Relaxed structures from a DFT study of the aqueous cleavage of the Si-O bond of SiH3-OH by H3PO4; 3 further explicit waters

They can include metastable forms and fragments. Learned potentials proposed many of the starting structures.

The reactants' complex (13 H, 8 O, 1 P and 1 Si atoms, singlet), relaxed in B3LYP-D4 in a continuum of water:
23
pbc="F F F"
Si -0.623 2.629 2.671
O -0.109 1.58 1.489
O -1.644 -2.262 -1.243
P -0.777 -1.134 -0.609
O -0.26 -0.274 -1.823
O -1.553 -0.337 0.385
O 0.464 -1.871 0.02
O -0.563 -3.805 -3.01
O 0.905 1.928 -1.071
O 1.937 -0.3 1.476
H -1.784 3.422 2.198
H 0.523 3.522 2.955
H -1.009 1.888 3.897
H -0.735 0.883 1.13
H -1.195 -2.861 -1.936
H 0.2 0.599 -1.57
H 1.079 -1.278 0.576
H 0.234 -4.241 -2.668
H -0.256 -3.294 -3.777
H 0.594 1.982 -0.138
H 0.544 2.715 -1.509
H 1.328 0.469 1.57
H 2.702 0.039 0.987

The products' complex (13 H, 8 O, 1 P and 1 Si atoms, singlet), relaxed in B3LYP-D4 in a continuum of water:
23
pbc="F F F"
Si 0.141 -1.502 1.628
O 3.41 1.231 -0.104
O 1.83 -0.014 -1.671
P 0.409 -0.252 -1.088
O -0.242 0.95 -0.48
O -0.351 -0.881 -2.29
O 0.552 -1.39 0.003
O 1.361 2.48 1.158
O -2.957 0.732 -0.038
O -2.842 -1.24 -1.892
H -1.322 -1.352 1.771
H 0.584 -2.846 2.044
H 0.85 -0.447 2.382
H 2.756 1.721 0.464
H 2.5 0.466 -1.044
H 0.699 1.969 0.635
H -1.36 -1.06 -2.142
H 1.228 2.198 2.076
H 3.871 0.623 0.496
H -3.098 0.414 0.867
H -1.984 0.88 -0.107
H -3.013 -0.575 -1.171
H -3.023 -2.107 -1.496

An intermediate (13 H, 8 O, 1 P and 1 Si atoms, singlet), relaxed in B3LYP-D4 in a continuum of water:
23
pbc="F F F"
Si -1.155 -0.281 -1.327
O -0.382 -2.24 -2.199
O -2.339 3.001 1.028
P -1.214 1.937 0.687
O -0.949 0.948 1.769
O -0.021 2.904 0.389
O -1.658 1.26 -0.645
O 1.339 -2.774 -0.175
O 2.266 1.727 0.34
O 1.325 -0.567 1.527
H -1.898 -0.206 -2.594
H 0.298 -0.05 -1.371
H -1.684 -1.192 -0.298
H -1.052 -2.938 -2.279
H -3.216 2.622 1.213
H 1.707 -0.76 2.397
H 0.902 2.454 0.348
H 0.25 -2.555 -1.497
H 1.105 -3.553 0.353
H 2.06 0.845 0.74
H 2.545 1.537 -0.57
H 1.302 -2.016 0.456
H 0.47 -0.102 1.708
